Relaxed structures: MgBr2 on Bi2Te2S

In the stack, the two sheets are strained by up to about 3% to share a cell.

The stack (Bi6Br8Mg4S3Te6), relaxed in r2SCAN+rVV10:
27
Lattice="7.4993 0 0 -3.7496 6.4946 0 0 0 27.7422" pbc="T T F"
Te 0.007 0 7.059
Te 3.757 2.165 7.06
Te 0.007 4.33 7.058
Bi 2.508 0.001 8.801
Bi -1.243 2.164 8.802
Bi 2.507 4.329 8.8
S 5.005 0.009 10.52
S 1.263 2.162 10.521
S 4.999 4.325 10.523
Bi 3.755 2.166 12.241
Bi 0.009 4.331 12.238
Bi -3.742 6.492 12.242
Te -1.236 2.176 13.978
Te 2.498 4.331 13.99
Te -1.241 6.482 13.986
Br 5.926 1.24 17.721
Br 2.178 1.268 17.71
Br 0.303 4.502 17.692
Br 4.069 4.504 17.702
Mg 0.289 0.165 19.249
Mg -1.581 3.415 19.242
Mg 2.171 3.418 19.238
Mg 4.035 0.163 19.252
Br 0.305 2.339 20.771
Br 4.055 2.338 20.772
Br -1.57 5.583 20.773
Br 2.179 5.578 20.773
